Relaxed structures: amorphous Sn0.8Si0.2O2 on 4H-SiC

The learned potential PET-MAD made the insulator by melting and quenching. DFT then relaxed each cell, the stacks only partly.

A periodic stack with two interfaces, and hydrogen caps where the channel is cut (C120H24O82Si127Sn28), relaxed in r2SCAN:
381
Lattice="9.2284 5.328 0 -9.2284 5.328 0 0 0 46.0428" pbc="T T T"
Si 1.546 2.648 0.026
Si 0.013 5.3 0.023
Si -1.557 7.97 0.017
Si -1.537 2.632 0.076
C 4.591 4.435 0.528
C -0.003 1.756 0.637
C -4.623 4.417 0.633
C -1.545 4.425 0.598
C 1.541 4.43 0.636
C -6.154 7.086 0.622
C -3.089 7.075 0.603
C -0.011 7.083 0.604
C 3.073 7.104 0.598
C 6.149 7.085 0.621
C -1.551 9.743 0.626
C 1.532 9.76 0.598
Si 0 1.77 2.522
Si -7.689 4.438 2.497
Si -4.618 4.435 2.51
Si -1.54 4.439 2.515
Si 1.544 4.441 2.511
Si 4.607 4.439 2.469
Si -6.151 7.101 2.504
Si -3.082 7.097 2.502
Si 0 7.099 2.506
Si 3.078 7.104 2.491
Si 6.15 7.099 2.513
Si -1.541 9.763 2.509
C -1.538 0.888 3.142
C 1.538 0.888 3.142
C -6.152 3.552 3.142
C -3.076 3.552 3.142
C 0 3.552 3.142
C 3.076 3.552 3.142
C 6.152 3.552 3.142
C -4.614 6.216 3.142
C -1.538 6.216 3.142
C 1.538 6.216 3.142
C 4.614 6.216 3.142
C 0 8.88 3.142
Si -1.538 0.888 5.036
Si 1.538 0.888 5.036
Si -6.152 3.552 5.036
Si -3.076 3.552 5.036
Si 0 3.552 5.036
Si 3.076 3.552 5.036
Si 6.152 3.552 5.036
Si -4.614 6.216 5.036
Si -1.538 6.216 5.036
Si 1.538 6.216 5.036
Si 4.614 6.216 5.036
Si 0 8.88 5.036
C -3.076 1.776 5.666
C 0 1.776 5.666
C 3.076 1.776 5.666
C -7.69 4.44 5.666
C -4.614 4.44 5.666
C -1.538 4.44 5.666
C 1.538 4.44 5.666
C 4.614 4.44 5.666
C 7.69 4.44 5.666
C -3.076 7.104 5.666
C 0 7.104 5.666
C 3.076 7.104 5.666
Si -3.076 1.776 7.554
Si 0 1.776 7.554
Si 3.076 1.776 7.554
Si -7.69 4.44 7.554
Si -4.614 4.44 7.554
Si -1.538 4.44 7.554
Si 1.538 4.44 7.554
Si 4.614 4.44 7.554
Si 7.69 4.44 7.554
Si -3.076 7.104 7.554
Si 0 7.104 7.554
Si 3.076 7.104 7.554
C 0 0 8.178
C -4.614 2.664 8.178
C -1.538 2.664 8.178
C 1.538 2.664 8.178
C 4.614 2.664 8.178
C -6.152 5.328 8.178
C -3.076 5.328 8.178
C 0 5.328 8.178
C 3.076 5.328 8.178
C 6.152 5.328 8.178
C -1.538 7.992 8.178
C 1.538 7.992 8.178
Si 0 0 10.071
Si -4.614 2.664 10.071
Si -1.538 2.664 10.071
Si 1.538 2.664 10.071
Si 4.614 2.664 10.071
Si -6.152 5.328 10.071
Si -3.076 5.328 10.071
Si 0 5.328 10.071
Si 3.076 5.328 10.071
Si 6.152 5.328 10.071
Si -1.538 7.992 10.071
Si 1.538 7.992 10.071
C -3.076 1.776 10.702
C 0 1.776 10.702
C 3.076 1.776 10.702
C -7.69 4.44 10.702
C -4.614 4.44 10.702
C -1.538 4.44 10.702
C 1.538 4.44 10.702
C 4.614 4.44 10.702
C 7.69 4.44 10.702
C -3.076 7.104 10.702
C 0 7.104 10.702
C 3.076 7.104 10.702
H -3.076 1.776 11.772
H 0 1.776 11.772
H 3.076 1.776 11.772
H -7.69 4.44 11.772
H -4.614 4.44 11.772
H -1.538 4.44 11.772
H 1.538 4.44 11.772
H 4.614 4.44 11.772
H 7.69 4.44 11.772
H -3.076 7.104 11.772
H 0 7.104 11.772
H 3.076 7.104 11.772
H -3.076 1.776 15.632
H 0 1.776 15.632
H 3.076 1.776 15.632
H -7.69 4.44 15.632
H -4.614 4.44 15.632
H -1.538 4.44 15.632
H 1.538 4.44 15.632
H 4.614 4.44 15.632
H 7.69 4.44 15.632
H -3.076 7.104 15.632
H 0 7.104 15.632
H 3.076 7.104 15.632
C -3.076 1.776 16.702
C 0 1.776 16.702
C 3.076 1.776 16.702
C -7.69 4.44 16.702
C -4.614 4.44 16.702
C -1.538 4.44 16.702
C 1.538 4.44 16.702
C 4.614 4.44 16.702
C 7.69 4.44 16.702
C -3.076 7.104 16.702
C 0 7.104 16.702
C 3.076 7.104 16.702
Si 0 0 17.333
Si -4.614 2.664 17.333
Si -1.538 2.664 17.333
Si 1.538 2.664 17.333
Si 4.614 2.664 17.333
Si -6.152 5.328 17.333
Si -3.076 5.328 17.333
Si 0 5.328 17.333
Si 3.076 5.328 17.333
Si 6.152 5.328 17.333
Si -1.538 7.992 17.333
Si 1.538 7.992 17.333
C 0 0 19.227
C -4.614 2.664 19.227
C -1.538 2.664 19.227
C 1.538 2.664 19.227
C 4.614 2.664 19.227
C -6.152 5.328 19.227
C -3.076 5.328 19.227
C 0 5.328 19.227
C 3.076 5.328 19.227
C 6.152 5.328 19.227
C -1.538 7.992 19.227
C 1.538 7.992 19.227
Si -3.076 1.776 19.85
Si 0 1.776 19.85
Si 3.076 1.776 19.85
Si -7.69 4.44 19.85
Si -4.614 4.44 19.85
Si -1.538 4.44 19.85
Si 1.538 4.44 19.85
Si 4.614 4.44 19.85
Si 7.69 4.44 19.85
Si -3.076 7.104 19.85
Si 0 7.104 19.85
Si 3.076 7.104 19.85
C -3.076 1.776 21.738
C 0 1.776 21.738
C 3.076 1.776 21.738
C -7.69 4.44 21.738
C -4.614 4.44 21.738
C -1.538 4.44 21.738
C 1.538 4.44 21.738
C 4.614 4.44 21.738
C 7.69 4.44 21.738
C -3.076 7.104 21.738
C 0 7.104 21.738
C 3.076 7.104 21.738
Si -1.538 0.888 22.369
Si 1.538 0.888 22.369
Si -6.152 3.552 22.369
Si -3.076 3.552 22.369
Si 0 3.552 22.369
Si 3.076 3.552 22.369
Si 6.152 3.552 22.369
Si -4.614 6.216 22.369
Si -1.538 6.216 22.369
Si 1.538 6.216 22.369
Si 4.614 6.216 22.369
Si 0 8.88 22.369
C -1.538 0.888 24.262
C 1.538 0.888 24.262
C -6.152 3.552 24.262
C -3.076 3.552 24.262
C 0 3.552 24.262
C 3.076 3.552 24.262
C 6.152 3.552 24.262
C -4.614 6.216 24.262
C -1.538 6.216 24.262
C 1.538 6.216 24.262
C 4.614 6.216 24.262
C 0 8.88 24.262
Si 0.002 1.775 24.907
Si 3.078 1.778 24.898
Si -4.613 4.435 24.893
Si -1.531 4.44 24.88
Si 1.538 4.441 24.897
Si 4.616 4.438 24.928
Si 7.692 4.442 24.9
Si -3.076 7.115 24.883
Si -0.002 7.106 24.89
Si 3.081 7.113 24.885
Si 6.152 7.1 24.902
Si 1.536 9.766 24.889
C -3.066 1.771 26.797
C 0.013 1.781 26.828
C -4.6 4.443 26.802
C 7.702 4.449 26.799
C -1.52 4.453 26.756
C 1.545 4.455 26.784
C -6.146 7.104 26.793
C -3.07 7.142 26.778
C -0.004 7.115 26.782
C 3.09 7.139 26.771
C 1.538 9.763 26.782
C 4.621 4.444 26.875
Si -3.049 5.368 27.308
Si -4.595 2.653 27.427
Si -1.53 2.684 27.406
Si 1.558 2.688 27.423
Si -9.215 5.324 27.422
Si -6.158 5.323 27.405
Si 0.011 5.344 27.423
Si 3.065 5.379 27.405
Si -1.531 8.01 27.416
Si 1.535 7.983 27.387
Si 6.188 5.335 27.485
Si -4.619 7.968 27.458
O -1.568 2.77 29.036
O -6.236 5.29 29.034
O -0.003 5.418 29.046
O -2.973 5.457 28.957
O 2.908 5.581 28.996
O -4.527 2.619 29.117
O 1.554 2.731 29.053
O 6.317 5.332 29.122
O -4.657 7.762 29.131
O -1.55 8.029 29.104
O 1.47 7.966 29.069
O 0.048 10.51 29.095
Sn -2.986 3.72 29.996
Sn -7.499 4.384 30.263
Sn 7.696 4.599 30.386
Sn -0.054 6.877 30.364
Sn 2.765 2.64 30.54
Sn -3.399 6.905 30.604
Sn 3.438 6.452 30.664
O 3.736 4.455 31.034
O -4.233 4.995 31.075
O 0.089 8.795 31.134
O -7.457 6.141 31.32
O -1.669 6.221 31.284
O 2.968 8.409 31.298
O -2.863 8.856 31.473
O 1.524 5.969 31.631
O -1.204 0.696 31.804
O -2.649 3.217 31.848
O -5.018 7.384 31.764
O 1.449 3.268 32.14
O 4.779 6.773 32.162
Sn -4.696 3.681 32.549
Sn 4.769 3.89 32.73
Si 1.744 4.78 32.837
Sn 0.722 1.369 32.952
Sn -2.556 1.589 33.054
O 3.188 4.802 33.547
O -0.838 2.327 33.81
O -5.734 4.698 33.859
O 0.488 10.319 33.889
O 0.678 4.967 34.065
O -3.596 3.101 34.206
O 6.258 5.301 34.249
O -4.222 7.941 34.157
O -1.629 7.438 34.44
O 1.511 2.116 34.925
O 1.544 7.634 34.869
Sn 1.927 9.526 34.903
Sn -0.075 6.547 35.2
Si -3.071 7.558 35.188
Sn -0.144 3.252 35.456
O -1.267 4.891 35.533
Sn -3.203 4.299 35.799
Si 6.446 5.044 35.887
O -3.559 6.226 35.968
O -2.921 8.815 36.237
O -1.995 2.752 36.417
O -6.819 5.16 36.608
O 7.815 5.637 36.659
O 5.496 6.073 36.771
Sn 2.125 1.835 36.951
O -0.037 6.809 37.143
O 3.853 2.671 37.342
O 0.648 3.077 37.265
O -4.371 3.816 37.278
Si -2.383 1.494 37.385
Sn -5.553 4.837 38.413
O -2.361 1.89 38.919
O -6.93 6.228 38.914
Sn -0.178 6.203 38.954
Sn 4.687 2.855 39.105
O 6.201 4.092 39.304
O -4.196 6.154 39.4
O -1.471 4.546 39.537
O 1.462 5.341 39.453
O 3.166 8.695 39.558
O 0.568 8.148 39.679
O -1.734 7.154 39.793
O -0.445 0.405 40.076
Sn -1.203 9.192 40.071
O 0.833 2.825 40.164
O 3.357 3.761 40.214
Sn -1.253 2.447 40.469
Si 1.823 4.147 40.462
Si 1.974 8.407 40.617
Sn -2.694 5.593 40.775
Sn 1.512 0.922 40.887
O 1.556 9.708 41.474
O 2.399 7.182 41.555
O -6.048 6.845 41.746
O -4.11 4.633 41.9
O -2.622 1.701 41.95
O 1.42 4.543 42.026
O -1.47 4.027 42.06
O -1.545 9.272 42.108
O -0.011 1.684 42.232
O -2.943 7.016 42.235
O -0.308 6.918 42.294
Si -1.562 7.733 42.855
Sn -3.166 3.37 43.202
Sn 7.725 5.782 43.191
Sn -4.857 6.275 43.218
Sn 1.539 6.447 43.178
Sn 0.192 3.48 43.298
O 2.866 5.455 44.322
O -4.537 2.621 44.371
O -1.51 2.637 44.391
O 1.524 2.644 44.44
O -3.181 5.177 44.357
O 0.067 5.222 44.378
O -6.091 5.287 44.39
O 9.169 5.301 44.409
O 6.22 5.363 44.368
O -4.605 7.864 44.36
O -1.623 7.972 44.417
O 1.447 7.985 44.395
Si 3.037 5.347 45.94
Si -6.154 5.309 46.013
Si -3.106 5.292 46.035
Si 6.153 5.31 46.002
Si -4.631 7.965 45.983
Si 1.53 7.99 46.01
Si 4.611 7.977 46.016
Si -0.012 10.628 46.036

A periodic stack with two interfaces, and hydrogen caps where the channel is cut (C120H24O82Si127Sn28), relaxed in r2SCAN:
381
Lattice="9.2284 5.328 0 -9.2284 5.328 0 0 0 45.5961" pbc="T T T"
Si -4.621 2.668 0.029
Si -3.087 5.339 0.021
Si -0.031 5.329 0.034
Si 3.069 5.346 0.047
Si 6.157 5.349 0.02
Si -1.521 7.986 -0.003
Si -1.551 2.686 0.072
C -6.134 7.109 0.543
C 0.014 1.803 0.594
C -4.614 4.439 0.629
C 7.691 4.446 0.603
C 1.529 4.457 0.62
C 4.617 4.456 0.625
C -3.061 7.109 0.635
C 0.005 7.104 0.63
C 3.072 7.12 0.636
C 1.531 9.77 0.558
C -3.08 1.787 0.653
C -1.553 4.448 0.657
Si -3.079 1.777 2.53
Si 0.008 1.78 2.499
Si -4.615 4.439 2.513
Si -1.542 4.441 2.533
Si 1.536 4.441 2.511
Si 4.617 4.441 2.512
Si -6.149 7.103 2.473
Si -3.074 7.104 2.513
Si 0.003 7.104 2.513
Si 3.073 7.108 2.517
Si -1.538 9.767 2.503
Si 1.536 9.767 2.479
C -1.538 0.888 3.142
C 1.538 0.888 3.142
C -6.152 3.552 3.142
C -3.076 3.552 3.142
C 0 3.552 3.142
C 3.076 3.552 3.142
C 6.152 3.552 3.142
C -4.614 6.216 3.142
C -1.538 6.216 3.142
C 1.538 6.216 3.142
C 4.614 6.216 3.142
C 0 8.88 3.142
Si -1.538 0.888 5.036
Si 1.538 0.888 5.036
Si -6.152 3.552 5.036
Si -3.076 3.552 5.036
Si 0 3.552 5.036
Si 3.076 3.552 5.036
Si 6.152 3.552 5.036
Si -4.614 6.216 5.036
Si -1.538 6.216 5.036
Si 1.538 6.216 5.036
Si 4.614 6.216 5.036
Si 0 8.88 5.036
C -3.076 1.776 5.666
C 0 1.776 5.666
C 3.076 1.776 5.666
C -7.69 4.44 5.666
C -4.614 4.44 5.666
C -1.538 4.44 5.666
C 1.538 4.44 5.666
C 4.614 4.44 5.666
C 7.69 4.44 5.666
C -3.076 7.104 5.666
C 0 7.104 5.666
C 3.076 7.104 5.666
Si -3.076 1.776 7.554
Si 0 1.776 7.554
Si 3.076 1.776 7.554
Si -7.69 4.44 7.554
Si -4.614 4.44 7.554
Si -1.538 4.44 7.554
Si 1.538 4.44 7.554
Si 4.614 4.44 7.554
Si 7.69 4.44 7.554
Si -3.076 7.104 7.554
Si 0 7.104 7.554
Si 3.076 7.104 7.554
C 0 0 8.178
C -4.614 2.664 8.178
C -1.538 2.664 8.178
C 1.538 2.664 8.178
C 4.614 2.664 8.178
C -6.152 5.328 8.178
C -3.076 5.328 8.178
C 0 5.328 8.178
C 3.076 5.328 8.178
C 6.152 5.328 8.178
C -1.538 7.992 8.178
C 1.538 7.992 8.178
Si 0 0 10.071
Si -4.614 2.664 10.071
Si -1.538 2.664 10.071
Si 1.538 2.664 10.071
Si 4.614 2.664 10.071
Si -6.152 5.328 10.071
Si -3.076 5.328 10.071
Si 0 5.328 10.071
Si 3.076 5.328 10.071
Si 6.152 5.328 10.071
Si -1.538 7.992 10.071
Si 1.538 7.992 10.071
C -3.076 1.776 10.702
C 0 1.776 10.702
C 3.076 1.776 10.702
C -7.69 4.44 10.702
C -4.614 4.44 10.702
C -1.538 4.44 10.702
C 1.538 4.44 10.702
C 4.614 4.44 10.702
C 7.69 4.44 10.702
C -3.076 7.104 10.702
C 0 7.104 10.702
C 3.076 7.104 10.702
H -3.076 1.776 11.772
H 0 1.776 11.772
H 3.076 1.776 11.772
H -7.69 4.44 11.772
H -4.614 4.44 11.772
H -1.538 4.44 11.772
H 1.538 4.44 11.772
H 4.614 4.44 11.772
H 7.69 4.44 11.772
H -3.076 7.104 11.772
H 0 7.104 11.772
H 3.076 7.104 11.772
H -3.076 1.776 15.632
H 0 1.776 15.632
H 3.076 1.776 15.632
H -7.69 4.44 15.632
H -4.614 4.44 15.632
H -1.538 4.44 15.632
H 1.538 4.44 15.632
H 4.614 4.44 15.632
H 7.69 4.44 15.632
H -3.076 7.104 15.632
H 0 7.104 15.632
H 3.076 7.104 15.632
C -3.076 1.776 16.702
C 0 1.776 16.702
C 3.076 1.776 16.702
C -7.69 4.44 16.702
C -4.614 4.44 16.702
C -1.538 4.44 16.702
C 1.538 4.44 16.702
C 4.614 4.44 16.702
C 7.69 4.44 16.702
C -3.076 7.104 16.702
C 0 7.104 16.702
C 3.076 7.104 16.702
Si 0 0 17.333
Si -4.614 2.664 17.333
Si -1.538 2.664 17.333
Si 1.538 2.664 17.333
Si 4.614 2.664 17.333
Si -6.152 5.328 17.333
Si -3.076 5.328 17.333
Si 0 5.328 17.333
Si 3.076 5.328 17.333
Si 6.152 5.328 17.333
Si -1.538 7.992 17.333
Si 1.538 7.992 17.333
C 0 0 19.227
C -4.614 2.664 19.227
C -1.538 2.664 19.227
C 1.538 2.664 19.227
C 4.614 2.664 19.227
C -6.152 5.328 19.227
C -3.076 5.328 19.227
C 0 5.328 19.227
C 3.076 5.328 19.227
C 6.152 5.328 19.227
C -1.538 7.992 19.227
C 1.538 7.992 19.227
Si -3.076 1.776 19.85
Si 0 1.776 19.85
Si 3.076 1.776 19.85
Si -7.69 4.44 19.85
Si -4.614 4.44 19.85
Si -1.538 4.44 19.85
Si 1.538 4.44 19.85
Si 4.614 4.44 19.85
Si 7.69 4.44 19.85
Si -3.076 7.104 19.85
Si 0 7.104 19.85
Si 3.076 7.104 19.85
C -3.076 1.776 21.738
C 0 1.776 21.738
C 3.076 1.776 21.738
C -7.69 4.44 21.738
C -4.614 4.44 21.738
C -1.538 4.44 21.738
C 1.538 4.44 21.738
C 4.614 4.44 21.738
C 7.69 4.44 21.738
C -3.076 7.104 21.738
C 0 7.104 21.738
C 3.076 7.104 21.738
Si -1.538 0.888 22.369
Si 1.538 0.888 22.369
Si -6.152 3.552 22.369
Si -3.076 3.552 22.369
Si 0 3.552 22.369
Si 3.076 3.552 22.369
Si 6.152 3.552 22.369
Si -4.614 6.216 22.369
Si -1.538 6.216 22.369
Si 1.538 6.216 22.369
Si 4.614 6.216 22.369
Si 0 8.88 22.369
C -1.538 0.888 24.262
C 1.538 0.888 24.262
C -6.152 3.552 24.262
C -3.076 3.552 24.262
C 0 3.552 24.262
C 3.076 3.552 24.262
C 6.152 3.552 24.262
C -4.614 6.216 24.262
C -1.538 6.216 24.262
C 1.538 6.216 24.262
C 4.614 6.216 24.262
C 0 8.88 24.262
Si -3.075 1.775 24.883
Si 0.003 1.773 24.927
Si -7.694 4.448 24.894
Si -4.625 4.444 24.902
Si -1.526 4.43 24.914
Si 1.531 4.443 24.89
Si 4.612 4.434 24.892
Si 7.694 4.441 24.889
Si -6.148 7.1 24.889
Si -3.079 7.094 24.863
Si 0.003 7.089 24.899
Si 3.073 7.106 24.872
C -3.076 7.066 26.728
C 3.066 7.113 26.738
C -4.644 4.443 26.817
C -1.514 4.406 26.821
C 1.529 4.447 26.758
C 4.614 4.418 26.799
C -7.71 4.452 26.785
C -6.137 7.096 26.764
C 0.002 7.072 26.815
C 6.148 7.093 26.767
C -1.539 9.757 26.798
C 0.011 1.763 26.861
Si -1.557 7.948 27.312
Si 4.607 7.983 27.344
Si 1.58 2.692 27.406
Si -3.064 5.289 27.373
Si 3.06 5.331 27.375
Si 6.139 5.324 27.37
Si -4.591 7.953 27.375
Si 1.531 8.011 27.357
Si -1.549 2.629 27.478
Si 0.024 5.284 27.506
Si -6.203 5.35 27.468
Si -0.001 10.638 27.472
O 1.771 2.852 28.988
O -3.012 5.221 28.993
O 3.051 5.458 28.974
O -4.464 7.811 29.045
O -1.721 7.912 28.962
O 4.596 7.89 29.01
O 1.572 8.136 28.996
O -1.65 2.503 29.103
O 6.221 5.369 29.054
O -6.423 5.517 29.108
O 0.084 5.242 29.164
O -0.098 10.469 29.171
Sn 2.903 7.14 30.026
Sn 3.13 2.054 30.173
Sn -1.72 9.551 30.159
Sn -3.095 1.887 30.306
Sn -2.847 6.625 30.294
Si 0.254 5.204 30.808
Sn -7.918 4.773 30.88
O 4.4 6.417 31.148
O -0.127 8.707 31.108
O -4.613 6.151 31.199
O 1.601 1.364 31.257
O -1.062 6.122 31.304
O 1.638 6.064 31.269
O 2.92 8.927 31.268
O -2.678 8.254 31.42
O -3.154 3.44 31.488
O 7.006 5.687 31.532
O 3.121 3.449 31.664
O 0.339 3.861 31.662
Sn -4.684 4.379 32.193
Sn 3.342 5.326 32.479
Sn -0.952 7.765 32.789
Sn 1.52 2.757 32.924
O -8.442 4.875 32.876
Si 6.658 5.258 33.146
O 5.094 4.807 33.419
O 3.214 7.039 33.507
O -1.631 9.416 33.668
O -6.707 6.527 33.838
O -4.132 4.904 33.921
O 6.885 6.627 33.935
O -1.855 6.514 34.036
O 2.575 4.274 34.051
O 0.609 7.333 34.094
Si -7.653 5.248 34.221
O 0.147 2.839 34.376
Si 2.153 7.648 34.545
O -6.785 3.934 34.647
Sn -0.954 1.522 35.261
Sn 4.216 4.101 35.287
O -3.986 7.807 35.372
O -8.712 5.492 35.475
Sn -4.551 5.896 35.546
Sn -0.975 6.604 35.764
O 2.392 7.077 36.067
O 4.997 5.631 36.289
O -4.64 3.958 36.446
O -6.252 6.325 36.395
O -2.369 2.33 36.577
O -2.7 5.71 36.649
O 0.028 5.163 36.667
O 7.56 5.378 36.721
O 2.881 3.89 36.825
O -0.328 8.083 36.772
Si 6.203 6.165 37.205
Sn -2.92 3.984 37.617
Sn 1.725 5.371 37.612
Sn 3.164 8.334 37.586
Sn -0.011 9.849 37.567
Sn 2.336 2.133 37.816
O -7.369 4.33 38.048
O 0.482 1.312 38.265
O 2.698 6.689 38.646
O 5.83 6.403 38.726
O 1.293 3.712 38.827
O -4.493 3.608 38.889
O -1.82 3.3 39.249
O -5.616 6.922 39.161
O -1.013 9.41 39.188
Sn 0.075 2.449 39.94
Sn -3.58 2.474 40.247
Si -5.835 6.682 40.751
Si -0.757 9.495 40.761
O -0.366 0.487 41.023
O 2.052 2.35 41.117
O -6.194 5.14 41.097
O 0.384 8.501 41.327
O 3.88 7.603 41.447
O -4.456 7.026 41.483
O -3.389 4.033 41.648
O -2.13 9.276 41.619
O -0.653 2.991 41.732
O 4.044 4.521 41.724
O 1.135 5.415 41.698
O 6.282 6.566 41.659
O -1.576 6.336 41.864
Sn 2.278 3.983 42.434
Sn -5.285 4.075 42.485
Sn 0.279 6.992 42.602
Sn -2.998 7.746 42.557
Sn -1.272 1.12 42.748
Sn -1.718 4.493 42.725
Sn 4.575 6.121 42.75
O -0.085 0.115 43.922
O 1.568 2.832 43.893
O -6.047 5.193 43.909
O 1.526 7.848 43.913
O -1.442 7.903 43.948
O -1.643 2.752 43.996
O 4.849 2.801 43.952
O -3.091 5.327 43.974
O -0.196 5.322 43.975
O 3.065 5.378 43.99
O 6.187 5.509 43.958
O 4.575 7.93 43.951
Si 1.563 2.703 45.52
Si -6.135 5.308 45.528
Si 1.529 7.974 45.545
Si -0.008 0.026 45.555
Si -4.563 8.011 45.561
